Relaxed surfaces of Mg3In5 (I4/mmm)

Miller indices refer to the conventional cell with roughly a = 6.5 Å, c = 8.8 Å. A slab's termination, or an adsorbate's site, needn't be the most stable one. Unless it was free, the lattice is the bulk crystal's, which may come from another functional.

A (101) slab (15 In and 9 Mg atoms), relaxed in r2SCAN with the first 8 atoms held:
24
Lattice="6.3893 0 0 3.0547 5.6117 0 0 0 27.4657" pbc="T T F"
In 0.28 0.166 12.42
In 3.475 0.166 12.42
In 1.807 2.972 12.42
Mg 5.002 2.972 12.42
Mg 1.947 1.157 15.045
In 5.142 1.157 15.045
In 3.475 3.963 15.045
Mg 6.669 3.963 15.045
In 6.509 3.868 6.904
Mg 1.725 1.025 7.225
In 4.934 1.052 7.188
In 3.283 3.83 7.188
Mg 3.353 1.993 9.839
In 6.543 2.04 9.773
In 4.92 4.771 9.773
Mg 8.102 4.814 9.813
In 6.766 2.157 17.636
In 5.129 4.911 17.636
Mg 8.302 4.933 17.647
In 3.535 2.101 17.691
Mg 0.526 0.313 20.221
Mg 5.21 3.096 20.234
In 3.717 0.284 20.394
In 2.027 3.129 20.394

A (110) slab (15 In and 9 Mg atoms), relaxed in r2SCAN with the first 8 atoms held:
24
Lattice="6.3893 0 0 -0.2799 6.3831 0 0 0 25.8795" pbc="T T F"
Mg 0 0 11.786
In 3.195 0 11.786
In -0.14 3.192 11.786
In 3.055 3.192 11.786
In 1.527 1.596 14.094
Mg 4.722 1.596 14.094
Mg 1.387 4.787 14.094
In 4.582 4.787 14.094
In 0 0 6.954
In 3.195 0 7.123
In -0.14 3.192 7.123
Mg 3.055 3.192 7.28
In 1.489 1.556 9.443
In 4.62 4.827 9.443
Mg 4.724 1.594 9.487
Mg 1.385 4.789 9.487
In 0 0 16.419
In 3.195 0 16.428
In -0.14 3.192 16.428
Mg 3.055 3.192 16.398
Mg 4.804 1.518 18.652
Mg 1.306 4.865 18.652
In 1.635 1.708 18.815
In 4.474 4.675 18.815

A (112) slab (20 In and 12 Mg atoms), relaxed in r2SCAN with the first 12 atoms held:
32
Lattice="6.3893 0 0 0 9.2316 0 0 0 27.1063" pbc="T T F"
Mg 1.947 2.308 11.957
In 5.142 2.308 11.957
Mg 1.947 6.924 11.957
In 5.142 6.924 11.957
In 0.42 0 13.553
In 3.614 0 13.553
In 0.42 4.616 13.553
Mg 3.614 4.616 13.553
In 2.087 2.308 15.149
Mg 5.282 2.308 15.149
In 2.087 6.924 15.149
Mg 5.282 6.924 15.149
In 3.507 0 7.136
In 0.272 0 7.284
In 1.874 2.239 8.769
Mg 5.031 2.253 8.828
In 1.874 6.992 8.769
Mg 5.031 6.979 8.828
In 0.337 4.616 10.052
In 3.536 4.616 10.24
In 3.425 0 10.405
Mg 0.281 0 10.459
In 3.725 4.616 16.604
In 0.446 4.616 16.697
Mg 0.525 0 16.826
In 3.732 0 16.954
Mg 2.213 2.345 18.265
Mg 2.213 6.887 18.265
In 5.445 2.257 18.422
In 5.445 6.975 18.422
Mg 3.938 4.616 19.629
In 0.733 4.616 19.827

A (312) slab (30 In and 18 Mg atoms), relaxed in r2SCAN with the first 16 atoms held:
48
Lattice="6.3893 0 0 -0.5598 15.7544 0 0 0 24.6259" pbc="T T F"
In 0.14 2.823 10.91
In 3.335 2.823 10.91
In -0.14 10.7 10.91
Mg 3.055 10.7 10.91
Mg 1.667 5.469 11.845
In 4.862 5.469 11.845
Mg 1.387 13.346 11.845
In 4.582 13.346 11.845
Mg 0.28 0.237 12.78
In 3.475 0.237 12.78
In 0 8.114 12.78
In 3.195 8.114 12.78
In 1.807 2.882 13.716
Mg 5.002 2.882 13.716
In 1.527 10.76 13.716
Mg 4.722 10.76 13.716
In 3.13 7.979 7.137
In 0.267 0.168 7.194
In -0.057 7.999 7.237
Mg 3.413 0.133 7.431
In 4.957 2.755 8.093
Mg 1.754 2.738 8.196
Mg 1.46 10.583 8.188
In 4.669 10.576 8.182
In -0.191 13.261 8.669
In 3.187 5.383 8.873
Mg 0.002 5.384 8.98
In 2.975 13.22 8.982
Mg 5.059 0.086 10.04
In 1.543 8.008 10.014
Mg 4.732 7.987 10.025
In 1.781 0.126 10.073
In 0.246 5.515 14.569
Mg 3.354 5.604 14.581
In 2.899 13.418 14.596
In -0.218 13.471 14.598
Mg 1.535 8.209 15.632
Mg 1.953 0.349 15.736
In 5.139 0.401 15.722
In 4.744 8.265 15.754
In 3.415 3.021 16.449
Mg -0.147 10.904 16.461
In 0.261 2.964 16.6
In 3.006 10.839 16.564
Mg 5.078 5.565 17.189
Mg 4.465 13.502 17.22
In 1.838 5.672 17.413
In 1.278 13.491 17.458

A (321) slab (30 In and 18 Mg atoms), relaxed in r2SCAN with the first 16 atoms held:
48
Lattice="6.3893 0 0 2.4949 16.612 0 0 0 24.0949" pbc="T T F"
In 3.055 5.631 10.717
In 6.249 5.631 10.717
In 4.302 13.937 10.717
Mg 7.497 13.937 10.717
In 3.195 2.565 11.604
Mg 6.389 2.565 11.604
Mg 4.442 10.871 11.604
In 7.637 10.871 11.604
Mg 1.387 7.805 12.491
In 4.582 7.805 12.491
In 2.635 16.111 12.491
In 5.83 16.111 12.491
In 1.527 4.739 13.378
Mg 4.722 4.739 13.378
Mg 2.775 13.045 13.378
In 5.969 13.045 13.378
In 6.431 1.239 7.1
In 3.303 1.172 7.218
In 7.683 9.394 7.183
Mg 4.443 9.521 7.399
In 4.797 6.529 7.947
In 2.734 14.855 7.995
Mg 1.58 6.445 8.105
Mg 5.904 14.81 8.138
In 2.817 11.824 8.725
In 1.59 3.422 8.76
Mg 4.787 3.501 8.836
In 6.05 11.736 8.861
Mg 1.731 0.389 9.863
In 4.965 0.379 9.854
In 2.935 8.672 9.9
Mg 6.176 8.66 9.878
Mg 1.526 1.689 14.22
In 4.787 1.74 14.22
In 2.843 10.049 14.217
In 6.012 10.002 14.187
Mg 2.955 6.926 15.198
Mg 7.281 15.181 15.2
In 6.123 6.893 15.32
In 4.058 15.14 15.427
In 3.091 3.856 16.045
Mg 4.646 12.14 16.034
In 7.87 12.252 16.144
In 6.306 3.852 16.205
Mg 3.145 0.842 16.725
Mg 7.567 9.241 16.723
In 6.259 0.791 16.89
In 4.369 9.162 16.894

A (112) slab (20 In and 12 Mg atoms), relaxed in r2SCAN:
32
Lattice="6.3893 0 0 0 9.2316 0 0 0 27.1063" pbc="T T F"
In 1.845 7.01 7.297
Mg 5.041 6.921 7.48
In 0.35 4.605 8.657
In 3.495 0.008 8.751
In 3.482 4.702 8.819
Mg 0.3 9.158 8.918
Mg 2.003 2.33 10.194
In 5.202 2.327 10.155
Mg 1.976 6.921 10.522
In 5.162 6.877 10.551
In 0.423 4.561 11.942
In 0.45 0.001 12.02
In 3.664 0.037 11.959
Mg 3.629 4.581 11.974
Mg 5.286 2.276 13.449
In 2.098 2.306 13.463
In 2.076 6.922 13.644
Mg 5.278 6.892 13.657
In 3.725 4.617 15.086
In 0.51 4.652 15.147
Mg 0.546 9.197 15.132
In 3.752 9.177 15.164
Mg 2.198 2.305 16.584
In 5.401 2.261 16.556
Mg 2.171 6.946 16.913
In 5.362 6.943 16.951
Mg 3.874 4.542 18.188
In 0.692 0.086 18.287
In 0.679 4.624 18.355
In 3.824 9.221 18.45
Mg 5.523 2.305 19.626
In 2.329 2.394 19.809

A (314) slab (35 In and 21 Mg atoms), relaxed in r2SCAN with the first 20 atoms held:
56
Lattice="6.3893 0 0 0.2799 19.5354 0 0 0 26.4056" pbc="T T F"
In 0.42 7.491 11.695
Mg 3.614 7.491 11.695
In 0.56 17.259 11.695
In 3.754 17.259 11.695
Mg 1.947 0.426 12.449
In 5.142 0.426 12.449
In 2.087 10.194 12.449
Mg 5.282 10.194 12.449
In 0.42 3.129 13.203
In 3.614 3.129 13.203
Mg 0.56 12.896 13.203
In 3.754 12.896 13.203
In 2.087 5.831 13.957
Mg 5.282 5.831 13.957
Mg 2.227 15.599 13.957
In 5.422 15.599 13.957
In 0.56 8.534 14.711
In 3.754 8.534 14.711
In 0.7 18.302 14.711
Mg 3.894 18.302 14.711
In 3.474 1.098 7.196
In 0.212 1.14 7.329
In 1.869 3.776 7.967
Mg 5.039 3.847 8.065
In 0.363 6.51 8.49
In 3.513 6.48 8.722
In 5.195 9.136 9.434
Mg 1.971 9.152 9.469
In 2.091 19.021 9.465
Mg 5.267 19.016 9.537
In 3.702 11.861 10.022
In 3.437 2.153 10.237
In 0.465 11.852 10.201
Mg 0.265 2.171 10.284
In 2.131 14.555 10.94
Mg 1.963 4.828 10.981
In 5.172 4.885 10.982
Mg 5.294 14.527 10.987
Mg 5.235 1.502 15.435
Mg 2.253 11.207 15.439
In 5.455 11.205 15.413
In 2.066 1.443 15.518
In 0.728 13.856 16.084
Mg 0.538 4.174 16.176
In 3.858 13.877 16.186
In 3.746 4.144 16.283
Mg 2.209 6.868 16.935
Mg 5.656 16.556 16.88
In 5.417 6.843 17.045
In 2.487 16.661 16.988
Mg 3.924 9.535 17.671
In 0.733 9.502 17.803
Mg 5.655 12.186 18.353
In 2.49 12.161 18.542
Mg 1.006 14.817 18.938
In 4.204 14.889 19.105

A (211) slab (20 In and 12 Mg atoms), relaxed in r2SCAN with the first 12 atoms held:
32
Lattice="6.3893 0 0 2.7748 10.6292 0 0 0 25.4276" pbc="T T F"
In 3.195 4.009 11.328
Mg 6.389 4.009 11.328
In 4.582 9.323 11.328
Mg 7.777 9.323 11.328
In 3.335 1.134 12.714
In 6.529 1.134 12.714
Mg 4.722 6.449 12.714
In 7.917 6.449 12.714
Mg 1.667 3.574 14.1
In 4.862 3.574 14.1
Mg 3.055 8.888 14.1
In 6.249 8.888 14.1
In 6.475 2.004 7.13
In 3.3 1.867 7.224
In 2.975 9.797 8.466
In 1.639 4.372 8.58
Mg 4.789 4.352 8.617
Mg 6.166 9.729 8.638
In 3.138 6.918 9.636
In 6.317 6.835 9.861
Mg 1.741 1.538 9.999
In 4.958 1.523 9.981
In 6.251 6.017 15.421
In 3.116 6.095 15.424
Mg 4.867 0.718 15.573
In 1.681 0.743 15.736
Mg 3.206 3.254 16.821
Mg 4.851 8.478 16.843
In 6.355 3.159 16.946
In 8.063 8.555 16.926
Mg 7.798 5.684 18.034
In 4.613 5.708 18.253

A (321) slab (30 In and 18 Mg atoms), relaxed in r2SCAN with the first 20 atoms held:
48
Lattice="6.3893 0 0 2.4949 16.612 0 0 0 24.9817" pbc="T T F"
In 3.195 2.565 10.717
Mg 6.389 2.565 10.717
Mg 4.442 10.871 10.717
In 7.637 10.871 10.717
Mg 1.387 7.805 11.604
In 4.582 7.805 11.604
In 2.635 16.111 11.604
In 5.83 16.111 11.604
In 1.527 4.739 12.491
Mg 4.722 4.739 12.491
Mg 2.775 13.045 12.491
In 5.969 13.045 12.491
Mg 1.667 1.673 13.378
In 4.862 1.673 13.378
In 2.915 9.979 13.378
In 6.109 9.979 13.378
Mg 3.055 6.914 14.264
In 6.249 6.914 14.264
In 4.302 15.22 14.264
Mg 7.497 15.22 14.264
In 2.836 14.819 7.2
Mg 5.967 14.739 7.378
In 2.807 11.758 7.9
In 1.568 3.408 8.032
In 6.018 11.698 8.042
Mg 4.723 3.447 8.221
In 5.054 0.411 8.735
Mg 1.829 0.402 8.925
In 2.951 8.762 8.855
Mg 6.13 8.69 9.014
In 3.116 5.738 9.6
In 6.329 5.628 9.755
In 4.34 13.87 9.87
Mg 7.595 13.906 9.886
In 3.124 3.908 15.1
In 6.292 3.885 15.065
Mg 4.371 12.05 15.287
In 7.58 12.185 15.302
Mg 7.641 9.152 15.996
Mg 3.203 0.789 16.093
In 6.378 0.789 16.218
In 4.434 8.997 16.204
Mg 4.882 5.983 16.901
In 5.881 14.33 16.881
In 1.719 6.245 17.017
In 2.758 14.37 16.992
Mg 1.451 3.185 17.588
In 4.64 3.009 17.764

A (312) slab (30 In and 18 Mg atoms), relaxed in r2SCAN with the first 20 atoms held:
48
Lattice="6.3893 0 0 -0.5598 15.7544 0 0 0 25.561" pbc="T T F"
Mg 1.667 2.764 10.91
In 4.862 2.764 10.91
Mg 1.387 10.641 10.91
In 4.582 10.641 10.91
Mg 0 5.409 11.845
In 3.195 5.409 11.845
In -0.28 13.287 11.845
In 2.915 13.287 11.845
In 1.807 0.178 12.78
Mg 5.002 0.178 12.78
In 1.527 8.055 12.78
Mg 4.722 8.055 12.78
In 0.14 2.823 13.716
In 3.335 2.823 13.716
In -0.14 10.7 13.716
Mg 3.055 10.7 13.716
Mg 1.667 5.469 14.651
In 4.862 5.469 14.651
Mg 1.387 13.346 14.651
In 4.582 13.346 14.651
In 4.873 0.029 7.224
Mg 1.621 0.122 7.452
In 0.074 2.759 8.005
In 3.115 10.65 8.066
In 3.294 2.666 8.172
Mg -0.164 10.557 8.252
In 1.434 13.167 8.874
In 1.58 5.334 9.025
Mg 4.626 13.242 8.993
Mg 4.75 5.293 9.08
In 3.105 8.015 9.672
In -0.112 7.935 9.933
Mg 3.344 0.056 10.053
In 0.059 0.162 10.063
In -0.154 8.151 15.535
In 3.128 8.161 15.53
Mg 0.301 0.25 15.646
In 3.511 0.254 15.716
Mg 4.939 2.906 16.474
In 1.745 2.875 16.603
In 1.488 10.84 16.597
Mg 4.67 10.771 16.646
Mg 3.204 5.557 17.378
In -0.207 13.42 17.405
In -0.013 5.533 17.481
In 3.024 13.471 17.52
Mg 1.454 8.172 18.144
In 4.629 8.161 18.385

A (314) slab (35 In and 21 Mg atoms), relaxed in r2SCAN with the first 20 atoms held:
56
Lattice="6.3893 0 0 0.2799 19.5354 0 0 0 24.8974" pbc="T T F"
Mg 0.28 2.086 10.94
In 3.475 2.086 10.94
In 0.42 11.853 10.94
In 3.614 11.853 10.94
Mg 1.947 4.788 11.695
In 5.142 4.788 11.695
In 2.087 14.556 11.695
Mg 5.282 14.556 11.695
In 0.42 7.491 12.449
Mg 3.614 7.491 12.449
In 0.56 17.259 12.449
In 3.754 17.259 12.449
Mg 1.947 0.426 13.203
In 5.142 0.426 13.203
In 2.087 10.194 13.203
Mg 5.282 10.194 13.203
In 0.42 3.129 13.957
In 3.614 3.129 13.957
Mg 0.56 12.896 13.957
In 3.754 12.896 13.957
In 5.164 17.92 7.21
Mg 1.984 18.077 7.368
In 3.398 1.105 7.806
In 3.392 10.861 7.942
In 0.14 1.058 7.977
Mg 0.193 10.907 8.069
In 5.07 13.541 8.603
In 1.869 3.727 8.661
Mg 5.043 3.723 8.713
Mg 1.917 13.516 8.733
In 0.417 16.172 9.245
In 0.351 6.409 9.288
In 3.528 6.363 9.439
Mg 3.616 16.205 9.391
In 5.081 9.072 10.041
Mg 1.902 9.064 10.128
Mg 5.335 18.886 10.228
In 2.148 18.987 10.27
In 2.075 5.842 14.608
Mg 5.274 5.882 14.666
Mg 2.152 15.621 14.767
In 5.337 15.613 14.859
Mg 3.848 18.329 15.431
In 0.646 18.281 15.515
In 3.836 8.579 15.606
In 0.619 8.613 15.687
Mg 5.281 1.448 16.181
Mg 2.224 11.249 16.153
In 5.376 11.275 16.178
In 2.106 1.411 16.319
Mg 0.632 4.099 16.849
In 0.596 13.86 16.95
In 3.843 4.088 16.986
In 3.735 13.928 17.117
Mg 2.333 6.695 17.517
In 5.532 6.699 17.692

A (213) slab (25 In and 15 Mg atoms), relaxed in r2SCAN with the first 16 atoms held:
40
Lattice="6.3893 0 0 -3.0547 14.2104 0 0 0 25.7435" pbc="T T F"
Mg 0.28 1.434 11.317
In 3.475 1.434 11.317
In -1.247 8.539 11.317
Mg 1.947 8.539 11.317
Mg 1.947 4.041 12.353
In 5.142 4.041 12.353
In 0.42 11.146 12.353
In 3.614 11.146 12.353
In 0.42 6.648 13.39
Mg 3.614 6.648 13.39
Mg -1.108 13.754 13.39
In 2.087 13.754 13.39
In 0.42 2.15 14.427
In 3.614 2.15 14.427
Mg -1.108 9.256 14.427
In 2.087 9.256 14.427
In 1.756 12.304 7.311
Mg -1.45 12.424 7.464
In 3.377 0.779 8.126
In 0.119 0.736 8.259
In 1.89 3.336 9.231
In 3.384 10.371 9.228
Mg 5.063 3.328 9.288
Mg 0.205 10.479 9.34
In 0.362 5.951 10.181
In 3.532 5.886 10.292
In -1.257 13.112 10.401
Mg 1.945 13.064 10.359
In 2.077 4.773 15.328
Mg 5.285 4.727 15.377
Mg 0.559 11.887 15.41
In 3.756 11.827 15.498
Mg 5.287 0.247 16.439
In 3.82 7.309 16.466
In 2.112 0.191 16.574
In 0.562 7.443 16.56
Mg 0.611 2.822 17.405
In 3.807 2.804 17.547
Mg 2.262 5.4 18.278
In -0.914 5.351 18.447

A (211) slab (20 In and 12 Mg atoms), relaxed in r2SCAN with the first 16 atoms held:
32
Lattice="6.3893 0 0 2.7748 10.6292 0 0 0 24.0417" pbc="T T F"
In 3.195 4.009 9.942
Mg 6.389 4.009 9.942
In 4.582 9.323 9.942
Mg 7.777 9.323 9.942
In 3.335 1.134 11.328
In 6.529 1.134 11.328
Mg 4.722 6.449 11.328
In 7.917 6.449 11.328
Mg 1.667 3.574 12.714
In 4.862 3.574 12.714
Mg 3.055 8.888 12.714
In 6.249 8.888 12.714
In 1.807 0.699 14.1
Mg 5.002 0.699 14.1
In 3.195 6.013 14.1
In 6.389 6.013 14.1
In 3.125 9.821 7.134
In 1.568 4.418 7.171
Mg 4.715 4.417 7.342
Mg 6.223 9.703 7.311
In 3.131 6.963 8.293
In 5.06 1.515 8.363
Mg 1.845 1.592 8.502
In 6.338 6.832 8.503
Mg 3.233 3.111 15.549
In 6.402 3.146 15.638
Mg 4.664 8.417 15.588
In 7.864 8.54 15.587
Mg 1.549 5.644 16.706
In 3.412 0.271 16.836
In 0.282 0.332 16.93
In 4.706 5.542 16.867

A (210) slab (40 In and 24 Mg atoms), relaxed in r2SCAN:
64
Lattice="8.8357 0 0 0 14.5964 0 0 0 26.0171" pbc="T T F"
In 6.537 6.301 7.47
In 6.715 13.558 7.483
In 4.656 11.415 7.958
Mg 8.484 4.159 8.136
Mg 8.599 11.39 8.141
Mg 4.728 4.021 8.189
In 6.717 1.752 8.527
In 2.167 2.171 8.485
In 2.215 9.432 8.488
In 6.595 9.121 8.612
In 0.196 7.14 9.118
Mg 4.274 14.455 9.225
Mg 4.274 7.133 9.347
Mg 0.218 14.42 9.278
In 2.21 4.918 9.901
In 2.226 12.198 9.884
In 6.616 5.071 10.412
In 6.594 12.301 10.363
In 4.488 2.714 10.897
Mg 8.779 2.762 10.864
Mg 8.745 10.035 10.884
Mg 4.449 10.061 10.865
In 6.654 0.589 11.524
In 2.203 0.699 11.453
In 6.651 7.874 11.528
In 2.164 8.045 11.504
Mg 0.109 5.831 12.245
Mg 4.327 13.126 12.236
Mg 4.288 5.841 12.282
In 0.095 13.095 12.262
In 2.201 3.604 12.875
In 2.202 10.939 12.887
In 6.619 3.694 13.142
In 6.62 10.955 13.13
Mg 8.705 1.457 13.736
Mg 4.527 1.468 13.772
In 4.513 8.8 13.755
Mg 8.745 8.769 13.781
In 2.236 6.709 14.493
In 6.582 13.849 14.513
In 2.233 14.02 14.489
In 6.621 6.599 14.564
In 0.07 4.585 15.12
Mg 4.327 11.859 15.133
Mg 4.361 4.536 15.153
Mg 0.031 11.834 15.152
In 2.198 2.228 15.605
In 2.176 9.594 15.654
In 6.628 2.38 16.116
In 6.644 9.697 16.133
Mg 8.692 0.165 16.67
Mg 4.635 7.475 16.739
Mg 8.691 7.44 16.793
In 4.614 0.159 16.9
In 2.177 12.774 17.406
In 6.585 5.127 17.532
In 2.299 5.546 17.49
In 6.632 12.463 17.529
Mg 0.31 3.277 17.829
Mg 4.067 3.139 17.881
Mg 4.181 10.505 17.876
In 0.238 10.479 18.059
In 2.12 0.998 18.547
In 2.297 8.337 18.534

A (100) slab (20 In and 12 Mg atoms), relaxed in r2SCAN:
32
Lattice="6.5277 0 0 0 8.8357 0 0 0 27.3954" pbc="T T F"
In 1.622 2.3 7.413
In 4.906 2.3 7.413
In 3.264 8.823 8.698
Mg 0 0.125 8.907
Mg 0 4.347 9.048
Mg 3.264 4.375 8.969
In 1.619 6.645 10.217
In 4.909 6.645 10.217
In 1.685 2.171 10.645
In 4.843 2.171 10.645
Mg 3.264 8.745 12.027
Mg 3.264 4.43 12.128
Mg 0 8.815 12.087
In 0 4.398 12.161
In 1.629 6.616 13.548
In 4.899 6.616 13.548
In 1.635 2.198 13.848
In 4.893 2.198 13.848
In 3.264 8.816 15.235
Mg 0 0.012 15.267
Mg 3.264 4.397 15.308
Mg 0 4.327 15.368
In 1.579 6.589 16.75
In 4.949 6.589 16.75
In 1.645 2.228 17.179
In 4.883 2.228 17.179
Mg 3.264 8.765 18.348
Mg 0 8.793 18.427
Mg 3.264 4.543 18.488
In 0 4.405 18.698
In 1.642 6.717 19.983
In 4.886 6.717 19.983

A (001) slab (15 In and 9 Mg atoms), relaxed in r2SCAN with the first 8 atoms held:
24
Lattice="6.5277 0 0 0 6.5277 0 0 0 25.3846" pbc="T T F"
In 0 0 11.588
Mg 3.264 0 11.588
Mg 0 3.264 11.588
Mg 3.264 3.264 11.588
In 1.632 1.632 13.797
In 4.896 1.632 13.797
In 1.632 4.896 13.797
In 4.896 4.896 13.797
In 3.264 3.264 6.794
Mg 3.264 0 7.225
Mg 0 3.264 7.225
Mg 0 0 7.398
In 1.695 1.695 9.356
In 4.832 1.695 9.356
In 1.695 4.832 9.356
In 4.832 4.832 9.356
Mg 0 0 16.022
Mg 3.264 0 16.023
Mg 0 3.264 16.023
In 3.264 3.264 16.047
In 1.638 1.638 18.281
In 4.89 1.638 18.281
In 1.638 4.89 18.281
In 4.89 4.89 18.281
